Relaxed structures: Ti6Ga2C

In Ti6Ga2C, one Ti atom in 24 (12-fold site) was replaced by Nb, Ta or W. All runs used one cell of 36 atoms, in which the atoms and the lattice relaxed.

Nb substituting for Ti (12-fold site) in Ti6Ga2C (P4/mmm), 1 in 24, relaxed in r2SCAN:
{"group": "Immm", "cell": {"a": 8.252, "b": 8.267, "c": 15.959}, "sites": [["C", "8m", 0.25, 0.5, 0.2509], ["Ga", "8l", 0, 0.2496, 0.3763], ["Ga", "8l", 0, 0.2529, 0.1251], ["Nb", "2a", 0, 0, 0], ["Ti", "2b", 0, 0.5, 0.5], ["Ti", "2c", 0, 0, 0.5], ["Ti", "2d", 0, 0.5, 0], ["Ti", "4i", 0, 0, 0.2487], ["Ti", "4j", 0, 0.5, 0.2511], ["Ti", "8k", 0.25, 0.25, 0.25], ["Ti", "8m", 0.2478, 0, 0.3816], ["Ti", "8m", 0.2489, 0.5, 0.3833], ["Ti", "8n", 0.2475, 0.2529, 0]]}

Nb substituting for Ti (12-fold site) in Ti6Ga2C (P4/mmm), 1 in 24, relaxed in PBEsol:
{"group": "Immm", "cell": {"a": 8.195, "b": 8.211, "c": 15.782}, "sites": [["C", "8m", 0.2499, 0, 0.2494], ["Ga", "8l", 0, 0.2476, 0.3745], ["Ga", "8l", 0, 0.2502, 0.1241], ["Nb", "2b", 0, 0.5, 0.5], ["Ti", "2a", 0, 0, 0], ["Ti", "2c", 0, 0, 0.5], ["Ti", "2d", 0, 0.5, 0], ["Ti", "4i", 0, 0, 0.2491], ["Ti", "4j", 0, 0.5, 0.2509], ["Ti", "8k", 0.25, 0.25, 0.25], ["Ti", "8m", 0.2482, 0.5, 0.1179], ["Ti", "8m", 0.2491, 0, 0.1166], ["Ti", "8n", 0.2472, 0.248, 0.5]]}

Ta substituting for Ti (12-fold site) in Ti6Ga2C (P4/mmm), 1 in 24, relaxed in r2SCAN:
{"group": "Immm", "cell": {"a": 8.254, "b": 8.262, "c": 15.965}, "sites": [["C", "8m", 0.25, 0, 0.2495], ["Ga", "8l", 0, 0.2495, 0.3762], ["Ga", "8l", 0, 0.2516, 0.1248], ["Ta", "2a", 0, 0, 0], ["Ti", "2b", 0, 0.5, 0.5], ["Ti", "2c", 0, 0, 0.5], ["Ti", "2d", 0, 0.5, 0], ["Ti", "4i", 0, 0, 0.2491], ["Ti", "4j", 0, 0.5, 0.2505], ["Ti", "8k", 0.25, 0.25, 0.25], ["Ti", "8m", 0.248, 0.5, 0.3829], ["Ti", "8m", 0.2483, 0, 0.382], ["Ti", "8n", 0.2467, 0.2514, 0]]}

Ta substituting for Ti (12-fold site) in Ti6Ga2C (P4/mmm), 1 in 24, relaxed in PBEsol:
{"group": "Immm", "cell": {"a": 8.198, "b": 8.205, "c": 15.795}, "sites": [["C", "8m", 0.25, 0.5, 0.2503], ["Ga", "8l", 0, 0.2497, 0.3759], ["Ga", "8l", 0, 0.2516, 0.1254], ["Ta", "2a", 0, 0, 0], ["Ti", "2b", 0, 0.5, 0.5], ["Ti", "2c", 0, 0, 0.5], ["Ti", "2d", 0, 0.5, 0], ["Ti", "4i", 0, 0, 0.2495], ["Ti", "4j", 0, 0.5, 0.2505], ["Ti", "8k", 0.25, 0.25, 0.25], ["Ti", "8m", 0.2485, 0.5, 0.3829], ["Ti", "8m", 0.2487, 0, 0.3823], ["Ti", "8n", 0.2465, 0.2511, 0]]}

W substituting for Ti (12-fold site) in Ti6Ga2C (P4/mmm), 1 in 24, relaxed in r2SCAN:
{"group": "Immm", "cell": {"a": 8.223, "b": 8.278, "c": 15.905}, "sites": [["C", "8m", 0.2496, 0, 0.2493], ["Ga", "8l", 0, 0.2484, 0.3755], ["Ga", "8l", 0, 0.2491, 0.1232], ["Ti", "2a", 0, 0, 0], ["Ti", "2c", 0, 0, 0.5], ["Ti", "2d", 0, 0.5, 0], ["Ti", "4i", 0, 0, 0.2479], ["Ti", "4j", 0, 0.5, 0.2486], ["Ti", "8k", 0.25, 0.25, 0.25], ["Ti", "8m", 0.2421, 0.5, 0.384], ["Ti", "8m", 0.248, 0, 0.3824], ["Ti", "8n", 0.2459, 0.2499, 0.5], ["W", "2b", 0, 0.5, 0.5]]}

W substituting for Ti (12-fold site) in Ti6Ga2C (P4/mmm), 1 in 24, relaxed in PBEsol:
{"group": "Immm", "cell": {"a": 8.167, "b": 8.219, "c": 15.744}, "sites": [["C", "8m", 0.2496, 0.5, 0.2507], ["Ga", "8l", 0, 0.251, 0.3766], ["Ga", "8l", 0, 0.2512, 0.1252], ["Ti", "2b", 0, 0.5, 0.5], ["Ti", "2c", 0, 0, 0.5], ["Ti", "2d", 0, 0.5, 0], ["Ti", "4i", 0, 0, 0.2517], ["Ti", "4j", 0, 0.5, 0.2519], ["Ti", "8k", 0.25, 0.25, 0.25], ["Ti", "8m", 0.2436, 0, 0.1159], ["Ti", "8m", 0.2487, 0.5, 0.1174], ["Ti", "8n", 0.2445, 0.25, 0], ["W", "2a", 0, 0, 0]]}
